Relaxed structures from a DFT study of a regular O atom near the interface of amorphous SiO2 on amorphous InGaZnO4 (model 2)

They can include metastable forms and reference structures, such as a clean host or a free molecule. Learned potentials proposed many of the starting structures, and made any amorphous part.

A reaction's end (Ga20HIn20O150Si35Zn20, charge +1), relaxed in r2SCAN:
246
Lattice="11 0 0 0 11 0 0 0 26.7144" pbc="T T T"
In 0.028 9.046 0.048
O 6.924 1.429 0.139
In 8.764 6.125 0.115
O 3.498 9.041 0.14
Zn 8.99 1.095 0.196
H 6.557 4.837 0.392
O 6.966 3.954 0.51
Zn 10.685 3.457 0.624
O 6.745 6.783 0.737
Zn 5.889 0.098 1.003
O 6.73 9.374 0.951
O 9.704 10.488 0.989
Ga 2.525 10.512 1.112
Zn 2.663 7.537 1.229
O 9.76 7.737 1.259
O 9.419 2.368 1.706
Zn 2.302 2.551 1.734
O 4.01 6.251 1.679
O 4.21 0.035 1.799
O 1.424 9.16 1.816
O 0.957 4.055 2.027
O 1.59 0.84 2.139
O 9.061 5.296 2.08
In 8.479 9.232 2.281
Zn 10.753 6.507 2.412
Zn 10.52 0.74 2.454
In 5.736 6.721 2.634
In 7.917 3.434 2.673
O 3.535 3.33 2.914
O 1.543 6.826 2.924
In 2.897 5.251 3.204
O 6.589 2.007 3.37
O 7.509 7.656 3.456
Ga 4.559 10.268 3.48
O 8.935 10.83 3.538
O 6.766 5.086 3.648
Ga 1.641 8.586 3.65
O 3.543 8.754 3.706
O 6.37 10.198 3.743
Ga 8.507 5.982 3.847
In 0.114 3.635 3.879
Zn 4.793 2.402 4.013
O 0.141 1.642 4.222
Zn 1.9 0.828 4.279
O 9.163 4.072 4.409
O 4.459 6.28 4.417
O 10.109 6.716 4.393
O 3.852 0.635 4.495
Ga 7.342 0.683 4.465
O 0.918 10.016 4.616
O 1.576 4.67 5.089
Zn 6.898 8.701 5.139
Zn 10.069 0.088 5.166
Ga 5.735 5.151 5.346
Ga 3.722 7.731 5.471
O 1.796 7.78 5.537
O 4.552 3.666 5.563
O 8.639 1.372 5.653
O 5.043 9.027 5.958
O 6.661 6.748 6.111
O 8.348 9.581 6.086
O 6.189 0.966 6.226
Ga 2.775 3.632 6.158
In 0.244 6.354 6.161
O 2.344 1.819 6.261
In 9.048 3.27 6.45
O 7.035 4.23 6.411
In 4.31 0.085 6.521
Ga 1.092 9.495 6.468
O 10.991 10.987 6.927
O 3.994 6.673 7.024
O 9.543 5.334 7.077
Zn 7.886 0.407 7.309
Zn 6.176 2.687 7.289
Ga 7.74 5.812 7.322
O 2.704 9.88 7.254
Ga 0.89 1.5 7.422
O 10.914 3.056 7.428
O 10.876 8.325 7.435
Zn 5.58 7.755 7.498
Ga 9.053 8.848 7.589
O 2.815 4.128 7.915
O 8.056 2.284 8.143
O 1.075 6.098 8.195
Ga 2.985 5.979 8.374
O 8.202 7.411 8.354
O 4.428 0.631 8.583
Zn 0.112 4.468 8.772
O 8.377 10.137 8.783
Zn 3.353 2.51 8.874
O 5.41 3.07 9.008
O 5.423 8.758 9.048
O 1.68 1.436 9.083
O 7.204 5.244 9.06
Ga 0.668 7.827 9.236
In 3.541 9.726 9.179
O 2.582 7.751 9.538
Ga 8.61 2.702 9.832
O 4.19 5.773 9.808
Ga 8.722 6.174 9.819
Ga 5.668 4.654 9.922
O 0.51 9.586 10.026
Zn 9.827 10.573 10.039
O 9.976 1.508 10.154
O 9.5 4.386 10.161
O 10.328 7.081 10.231
In 7.022 8.942 10.324
In 5.281 1.348 10.44
Ga 0.707 1.98 10.523
O 3.686 2.64 10.848
O 1.043 3.822 10.79
O 7.36 2.151 11.109
Ga 3.716 7.087 11.137
O 3.493 10.601 11.063
O 7.885 7.117 11.183
O 6.094 10.63 11.319
O 8.726 9.738 11.529
Ga 2.739 3.922 11.653
O 5.92 4.742 11.749
In 1.57 10.114 11.745
Zn 10.571 4.661 11.931
O 5.319 7.878 11.866
O 0.918 1.106 12.106
O 2.998 5.686 12.233
In 9.663 7.946 12.256
O 2.716 8.268 12.274
In 7.626 0.392 12.466
Zn 6.934 3.392 12.678
O 10.79 6.299 12.84
In 6.698 6.412 12.783
In 4.399 9.653 12.769
Zn 1.479 7.037 13.165
O 0.307 9.067 13.294
O 2.578 3.421 13.419
O 6.192 1.844 13.495
O 8.09 4.738 13.535
O 10.346 3.465 13.616
O 8.175 7.584 13.837
O 2.447 10.487 13.803
O 9 0.734 13.859
In 0.954 2.096 13.906
O 5.629 10.481 14.191
In 3.473 5.062 14.269
O 5.283 6.212 14.412
Si 1.14 9.851 14.487
Si 9.18 4.101 14.586
Si 5.627 0.996 14.769
O 0.176 0.069 15.009
O 2.173 6.492 15.066
O 4.165 1.532 15.234
Si 9.531 10.993 15.16
O 8.966 9.506 15.345
O 8.305 3.038 15.447
Si 8.172 8.113 15.367
O 4.027 8.227 15.616
O 1.654 2.476 15.745
Si 5.303 7.23 15.711
O 9.857 5.025 15.756
O 6.603 8.146 15.799
O 1.434 8.902 15.752
Si 2.52 7.751 16.046
O 6.607 1.161 16.065
Si 3.178 2.404 16.152
O 3.893 3.977 16.171
O 9.199 0.8 16.512
Si 7.993 1.872 16.517
O 8.872 7.244 16.517
O 5.104 6.217 16.961
Si 9.399 5.838 17.086
Si 4.661 4.743 17.443
O 2.54 7.478 17.624
O 3.185 1.927 17.683
O 5.922 3.89 17.896
O 8.235 5.078 17.917
O 7.983 2.436 18.032
O 10.561 6.156 18.166
O 0.748 0.774 18.403
Si 7.407 3.848 18.546
O 3.645 4.834 18.669
Si 2.025 1.755 18.789
Si 2.561 7.904 19.184
O 9.855 9.755 19.245
O 1.413 3.178 19.25
O 2.963 9.448 19.418
Si 10.84 0.038 19.543
Si 10.853 6.531 19.721
O 1.117 7.527 19.78
O 2.878 1.06 19.987
O 3.631 7.047 20.022
O 7.377 3.91 20.164
Si 3.799 5.458 20.165
O 9.898 1.117 20.33
O 9.681 7.405 20.448
O 0.135 5.132 20.514
Si 2.532 10.574 20.511
Si 9.282 8.97 20.591
O 0.934 10.492 20.621
Si 1.271 3.976 20.651
O 5.264 5.284 20.759
O 2.665 4.721 21.043
O 7.687 9.023 20.953
Si 6.46 4.432 21.398
Si 9.368 0.577 21.772
O 0.991 2.833 21.766
O 9.797 9.965 21.831
O 7.746 0.518 21.889
O 3.155 10.392 21.965
O 5.768 3.193 22.18
Si 7.224 9.988 22.201
O 5.634 9.848 22.296
O 7.258 5.36 22.431
O 10.007 1.518 22.917
Si 4.367 10.552 22.989
Si 0.45 2.228 23.15
O 4.788 1.065 23.348
O 9.615 4.929 23.421
O 8.762 7.343 23.415
Si 5.197 2.595 23.542
Si 8.255 5.805 23.617
O 7.812 9.699 23.702
O 1.33 1.145 24.004
O 3.848 3.331 24.126
O 0.509 3.441 24.211
O 0.93 5.997 24.244
Si 8.837 8.642 24.378
O 3.902 9.875 24.371
Si 10.807 4.85 24.482
O 6.354 2.788 24.695
O 3.191 7.325 24.795
O 10.279 9.123 24.843
O 7.699 5.593 25.103
Si 2.026 6.361 25.376
Si 3.976 8.626 25.373
O 5.545 8.222 25.475
Si 1.133 1.217 25.625
Si 3.341 3.475 25.653
O 8.13 8.193 25.819
O 2.708 4.937 25.901
O 10.332 4.885 26.055
O 10.707 1.778 26.154
O 2.268 2.337 26.219
Si 6.209 2.791 26.299
O 1.488 10.773 26.264
O 4.63 3.077 26.607
O 1.285 7.142 26.585
Si 6.692 8.159 26.57

A reaction's end (Ga20HIn20O150Si35Zn20, charge +1), relaxed in r2SCAN:
246
Lattice="11 0 0 0 11 0 0 0 26.7144" pbc="T T T"
In 8.568 5.879 0.129
H 5.96 6.332 0.104
In 0.042 9.026 0.059
Zn 9.059 1.143 0.236
O 7.039 1.496 0.215
O 3.518 9.034 0.152
O 7.234 4.039 0.53
Zn 10.768 3.479 0.62
O 6.532 6.938 0.612
O 6.786 9.516 0.97
O 9.771 10.508 1.004
Ga 2.581 10.508 1.124
Zn 2.67 7.542 1.242
O 9.691 7.722 1.217
Zn 6.065 0.376 1.411
Zn 2.383 2.513 1.728
O 4.011 6.24 1.685
O 4.26 0.008 1.839
O 9.549 2.404 1.798
O 1.446 9.159 1.82
O 1.04 4.04 2.036
O 9.069 5.317 2.115
O 1.645 0.826 2.173
In 8.523 9.213 2.266
Zn 10.69 6.556 2.403
Zn 10.585 0.707 2.454
In 7.866 3.421 2.546
In 5.653 6.717 2.752
O 3.606 3.323 2.895
O 1.494 6.81 2.914
O 6.571 1.875 3.22
In 2.818 5.197 3.167
O 7.458 7.616 3.407
Ga 4.537 10.21 3.506
O 8.926 10.796 3.54
O 6.722 5.044 3.646
Ga 1.634 8.556 3.65
O 3.547 8.678 3.699
O 6.356 10.169 3.742
In 0.029 3.574 3.792
Ga 8.471 5.926 3.872
Zn 4.798 2.346 4.013
O 0.143 1.604 4.24
Zn 1.905 0.81 4.303
O 9.106 4.039 4.391
O 10.046 6.726 4.413
O 3.852 0.592 4.516
Ga 7.346 0.643 4.457
O 4.385 6.203 4.453
O 0.922 9.985 4.619
O 1.525 4.61 5.052
Zn 6.892 8.668 5.126
Zn 10.067 0.071 5.158
Ga 5.7 5.09 5.352
O 1.777 7.741 5.539
Ga 3.694 7.684 5.497
O 8.626 1.353 5.636
O 4.539 3.591 5.573
O 5.027 8.99 5.942
Ga 2.737 3.595 6.128
In 0.221 6.312 6.141
O 6.642 6.713 6.08
O 8.323 9.559 6.079
O 6.182 0.945 6.202
O 2.322 1.781 6.261
In 9.033 3.247 6.436
O 7.013 4.199 6.413
In 4.308 0.049 6.531
Ga 1.077 9.465 6.471
O 10.972 10.958 6.926
O 9.522 5.303 7.071
O 3.992 6.652 7.051
Zn 7.877 0.386 7.3
Zn 6.153 2.655 7.291
Ga 7.718 5.785 7.308
O 2.693 9.841 7.251
Ga 0.867 1.475 7.42
O 10.888 3.027 7.433
O 10.858 8.3 7.432
Zn 5.586 7.735 7.491
Ga 9.039 8.826 7.579
O 2.796 4.102 7.884
O 8.039 2.258 8.132
O 1.056 6.075 8.185
O 8.175 7.388 8.33
Ga 2.961 5.943 8.373
O 4.415 0.61 8.578
Zn 0.079 4.453 8.762
O 8.365 10.115 8.774
Zn 3.334 2.494 8.859
O 5.391 3.048 9.008
O 7.173 5.233 9.05
O 5.413 8.749 9.034
O 1.664 1.415 9.079
Ga 0.649 7.806 9.229
In 3.524 9.702 9.18
O 2.562 7.731 9.541
Ga 8.591 2.684 9.821
O 4.151 5.736 9.817
Ga 8.693 6.161 9.806
Ga 5.644 4.635 9.919
O 0.492 9.567 10.025
Zn 9.814 10.559 10.029
O 9.961 1.495 10.146
O 9.474 4.373 10.15
O 10.3 7.066 10.215
In 7.002 8.937 10.322
In 5.251 1.334 10.446
Ga 0.692 1.973 10.514
O 3.656 2.63 10.836
O 1.025 3.815 10.78
O 7.342 2.142 11.101
Ga 3.69 7.075 11.135
O 3.481 10.592 11.057
O 7.864 7.11 11.17
O 6.077 10.62 11.319
O 8.71 9.732 11.521
Ga 2.722 3.921 11.644
O 5.904 4.733 11.745
In 1.554 10.109 11.739
Zn 10.555 4.659 11.917
O 5.297 7.869 11.854
O 0.902 1.1 12.098
O 2.97 5.684 12.233
In 9.646 7.94 12.242
O 2.7 8.265 12.274
In 7.612 0.389 12.458
Zn 6.929 3.387 12.672
O 10.776 6.298 12.827
In 6.68 6.407 12.774
In 4.381 9.644 12.771
Zn 1.457 7.044 13.174
O 0.293 9.062 13.293
O 2.57 3.417 13.41
O 6.175 1.842 13.482
O 8.081 4.741 13.523
O 10.336 3.469 13.605
O 8.989 0.745 13.844
O 8.159 7.583 13.823
O 2.432 10.488 13.795
In 0.941 2.097 13.894
O 5.612 10.482 14.188
In 3.452 5.067 14.264
O 5.267 6.215 14.402
Si 1.126 9.853 14.482
Si 9.173 4.108 14.577
Si 5.611 1 14.76
O 0.162 0.073 14.998
Si 9.517 0 15.145
O 2.159 6.5 15.072
O 4.149 1.536 15.224
O 8.947 9.514 15.322
O 8.296 3.046 15.438
Si 8.161 8.117 15.352
O 4.016 8.235 15.6
O 1.639 2.489 15.731
O 9.854 5.034 15.745
Si 5.29 7.235 15.7
O 6.594 8.145 15.79
O 1.423 8.91 15.751
Si 2.513 7.763 16.047
O 6.593 1.172 16.053
Si 3.164 2.418 16.135
O 3.885 3.987 16.157
O 9.184 0.805 16.498
Si 7.981 1.879 16.506
O 8.873 7.255 16.5
O 5.086 6.227 16.952
Si 9.4 5.852 17.075
Si 4.652 4.75 17.434
O 2.546 7.507 17.627
O 3.17 1.956 17.668
O 5.921 3.905 17.879
O 8.235 5.089 17.901
O 7.976 2.445 18.02
O 10.559 6.177 18.159
O 0.745 0.789 18.399
Si 7.406 3.861 18.532
O 3.642 4.833 18.665
Si 2.014 1.781 18.776
Si 2.575 7.917 19.193
O 1.391 3.194 19.253
O 9.862 9.781 19.257
O 2.988 9.457 19.443
Si 10.855 0.056 19.556
Si 10.853 6.55 19.716
O 1.129 7.532 19.783
O 2.887 1.092 19.958
O 3.649 7.047 20.013
O 7.384 3.929 20.147
Si 3.796 5.456 20.162
O 9.928 1.142 20.35
O 9.684 7.428 20.442
O 0.116 5.148 20.512
Si 2.56 10.612 20.506
Si 9.287 8.993 20.602
O 0.963 10.511 20.623
Si 1.254 3.993 20.654
O 5.246 5.246 20.775
O 2.645 4.744 21.036
O 7.696 9.053 20.978
Si 6.493 4.458 21.398
Si 9.395 0.594 21.788
O 0.988 2.862 21.784
O 9.821 9.982 21.837
O 7.77 0.551 21.886
O 3.215 10.505 21.951
Si 7.243 10.028 22.225
O 5.894 3.221 22.251
O 7.302 5.462 22.353
O 5.656 9.867 22.363
O 10.045 1.507 22.949
Si 4.394 10.622 23.019
Si 0.472 2.25 23.176
O 4.894 1.1 23.419
O 8.802 7.419 23.404
O 9.597 4.994 23.469
Si 5.339 2.627 23.625
Si 8.248 5.898 23.583
O 7.867 9.772 23.716
O 1.397 1.206 24.029
O 3.987 3.375 24.19
O 0.478 3.466 24.23
O 0.965 5.995 24.275
Si 8.889 8.705 24.381
O 3.805 9.938 24.355
Si 10.803 4.884 24.508
O 6.496 2.831 24.765
O 3.248 7.342 24.813
O 10.337 9.163 24.847
O 7.581 5.723 25.031
Si 2.077 6.368 25.388
O 5.571 8.428 25.401
Si 3.961 8.702 25.357
Si 1.237 1.253 25.655
Si 3.489 3.519 25.719
O 8.15 8.283 25.814
O 2.784 4.962 25.925
O 10.303 4.9 26.075
O 10.816 1.81 26.21
O 2.406 2.357 26.252
O 1.563 10.799 26.279
Si 6.406 2.934 26.386
Si 6.715 8.441 26.492
O 1.32 7.148 26.587
O 4.792 3.197 26.673

A reaction's end (Ga20HIn20O150Si35Zn20, charge +1), relaxed in HSE06:
246
Lattice="11 0 0 0 11 0 0 0 26.7144" pbc="T T T"
In 0.036 9.037 0.037
O 6.894 1.395 0.106
In 8.77 6.127 0.107
O 3.494 9.048 0.108
Zn 8.978 1.069 0.172
H 6.569 4.804 0.348
O 6.953 3.919 0.489
Zn 10.65 3.449 0.62
O 6.755 6.767 0.728
Zn 5.855 0.046 0.938
O 6.74 9.348 0.945
O 9.707 10.469 0.974
Ga 2.515 10.521 1.107
Zn 2.682 7.544 1.215
O 9.774 7.723 1.245
O 9.38 2.344 1.678
Zn 2.274 2.579 1.737
O 4.031 6.271 1.704
O 4.207 0.008 1.795
O 1.434 9.158 1.807
O 0.906 4.052 2.034
O 1.595 0.85 2.132
O 9.047 5.285 2.061
In 8.495 9.219 2.261
Zn 10.511 0.746 2.441
Zn 10.78 6.482 2.388
In 5.768 6.706 2.629
In 7.926 3.425 2.673
O 3.503 3.353 2.93
O 1.564 6.83 2.92
In 2.929 5.281 3.228
O 6.594 2.028 3.393
O 7.525 7.653 3.442
Ga 4.557 10.28 3.487
O 8.93 10.809 3.522
Ga 1.657 8.59 3.645
O 6.784 5.09 3.651
O 3.546 8.769 3.725
Ga 8.525 5.974 3.821
O 6.36 10.2 3.761
In 0.137 3.636 3.907
Zn 4.782 2.415 4.011
O 0.135 1.645 4.201
Zn 1.896 0.827 4.285
Ga 7.341 0.677 4.45
O 9.177 4.058 4.389
O 4.482 6.298 4.422
O 10.127 6.685 4.374
O 3.855 0.639 4.51
O 0.925 10.011 4.613
O 1.585 4.684 5.089
Zn 6.906 8.703 5.138
Zn 10.07 0.083 5.156
Ga 5.754 5.16 5.346
Ga 3.731 7.742 5.478
O 1.802 7.79 5.533
O 8.628 1.356 5.638
O 4.558 3.695 5.55
O 5.053 9.027 5.972
In 0.258 6.379 6.143
O 6.665 6.737 6.124
O 8.356 9.574 6.092
O 6.186 0.968 6.247
O 2.333 1.851 6.248
Ga 2.788 3.651 6.159
In 9.027 3.251 6.416
O 7.051 4.227 6.412
In 4.328 0.075 6.533
Ga 1.107 9.508 6.47
O 0.015 0.002 6.91
O 3.977 6.696 7.035
O 9.559 5.327 7.061
Zn 7.884 0.397 7.305
Zn 6.188 2.689 7.305
Ga 7.753 5.804 7.324
O 2.717 9.888 7.261
Ga 0.892 1.522 7.413
O 10.886 3.052 7.374
O 10.886 8.342 7.434
Zn 5.575 7.749 7.508
Ga 9.061 8.846 7.593
O 2.839 4.148 7.907
O 8.067 2.282 8.14
O 1.062 6.106 8.174
O 8.224 7.397 8.336
Ga 2.971 5.991 8.382
O 4.418 0.633 8.594
Zn 10.963 4.532 8.646
O 8.381 10.126 8.785
Zn 3.337 2.538 8.898
O 5.416 3.081 9.019
O 1.656 1.49 9.082
O 7.189 5.269 9.06
O 5.433 8.765 9.057
Ga 0.658 7.836 9.242
In 3.552 9.717 9.185
O 2.565 7.751 9.539
Ga 8.61 2.701 9.832
O 4.182 5.788 9.816
Ga 8.699 6.198 9.829
Ga 5.659 4.67 9.927
O 0.496 9.588 10.046
O 9.493 4.398 10.13
Zn 9.816 10.577 10.053
O 9.97 1.514 10.174
O 10.308 7.098 10.227
In 7.01 8.97 10.339
In 5.288 1.365 10.424
Ga 0.697 1.993 10.544
O 3.712 2.655 10.864
O 1.047 3.798 10.888
O 7.362 2.159 11.112
O 3.473 10.568 11.064
Ga 3.7 7.076 11.159
O 7.863 7.142 11.188
O 6.086 10.657 11.308
O 8.702 9.745 11.538
Ga 2.742 3.9 11.7
O 5.943 4.763 11.748
In 1.558 10.108 11.754
Zn 10.579 4.666 11.937
O 5.295 7.883 11.887
O 0.924 1.101 12.12
O 3.008 5.669 12.258
In 9.642 7.957 12.262
O 2.695 8.256 12.277
In 7.607 0.404 12.469
Zn 6.925 3.399 12.688
O 10.768 6.318 12.825
In 6.683 6.427 12.791
In 4.372 9.649 12.769
Zn 1.456 7.04 13.185
O 0.296 9.063 13.299
O 6.196 1.841 13.506
O 2.607 3.415 13.467
O 10.34 3.453 13.63
O 8.081 4.725 13.57
O 8.156 7.585 13.844
O 2.433 10.47 13.804
O 8.958 0.68 13.884
In 0.958 2.107 13.909
O 5.597 10.485 14.176
In 3.47 5.074 14.294
O 5.278 6.214 14.426
Si 1.126 9.846 14.49
Si 9.175 4.08 14.604
Si 5.62 0.989 14.769
O 0.159 0.056 15.011
O 2.17 6.498 15.071
O 4.17 1.538 15.243
Si 9.519 10.96 15.178
Si 8.162 8.092 15.38
O 8.985 9.465 15.38
O 8.316 3.009 15.468
O 4.024 8.221 15.634
O 1.654 2.448 15.75
Si 5.299 7.227 15.726
O 9.862 4.997 15.771
O 6.596 8.144 15.812
O 1.432 8.9 15.754
O 6.602 1.136 16.063
Si 2.516 7.753 16.053
Si 3.177 2.401 16.156
O 3.88 3.978 16.185
O 9.183 0.765 16.529
Si 7.984 1.841 16.526
O 8.839 7.196 16.518
O 5.099 6.21 16.968
Si 9.399 5.81 17.095
Si 4.662 4.736 17.45
O 2.53 7.469 17.625
O 3.189 1.926 17.686
O 5.93 3.887 17.88
O 8.258 5.037 17.939
O 7.96 2.403 18.041
O 10.56 6.156 18.164
O 0.76 0.774 18.406
Si 7.403 3.821 18.549
O 3.667 4.826 18.688
Si 2.035 1.75 18.793
Si 2.562 7.896 19.181
O 9.868 9.755 19.232
O 1.428 3.171 19.262
O 2.962 9.44 19.404
Si 10.851 0.035 19.538
Si 10.857 6.528 19.716
O 1.123 7.516 19.78
O 2.89 1.047 19.982
O 3.635 7.047 20.019
O 7.354 3.895 20.163
Si 3.804 5.462 20.176
O 9.907 1.112 20.318
O 9.691 7.409 20.437
O 0.138 5.129 20.503
Si 2.539 10.562 20.497
Si 9.291 8.972 20.572
O 0.943 10.488 20.614
Si 1.276 3.979 20.653
O 5.261 5.296 20.787
O 7.699 9.024 20.93
O 2.663 4.731 21.046
Si 6.451 4.422 21.401
Si 9.375 0.574 21.755
O 0.992 2.845 21.773
O 9.801 9.965 21.811
O 7.756 0.513 21.873
O 3.171 10.366 21.944
O 5.754 3.182 22.17
Si 7.243 9.983 22.182
O 5.654 9.842 22.278
O 7.26 5.332 22.438
O 10.008 1.516 22.899
Si 4.382 10.536 22.965
Si 0.443 2.229 23.145
O 4.784 1.05 23.326
O 9.62 4.935 23.422
O 8.744 7.332 23.405
Si 5.186 2.578 23.527
Si 8.254 5.794 23.617
O 7.831 9.695 23.682
O 1.318 1.147 24
O 3.838 3.309 24.111
O 0.49 3.433 24.213
O 0.938 5.983 24.239
O 3.926 9.857 24.345
Si 8.836 8.627 24.365
Si 10.807 4.849 24.482
O 6.339 2.771 24.678
O 3.196 7.319 24.771
O 10.278 9.087 24.843
O 7.71 5.586 25.105
Si 2.038 6.354 25.36
Si 3.979 8.616 25.353
O 5.542 8.204 25.479
Si 1.125 1.224 25.619
Si 3.337 3.466 25.635
O 8.124 8.186 25.804
O 2.73 4.936 25.881
O 10.699 1.771 26.147
O 10.332 4.893 26.052
O 2.254 2.348 26.208
Si 6.195 2.764 26.279
O 1.484 10.782 26.259
O 4.619 3.056 26.587
O 1.308 7.138 26.57
Si 6.695 8.138 26.562
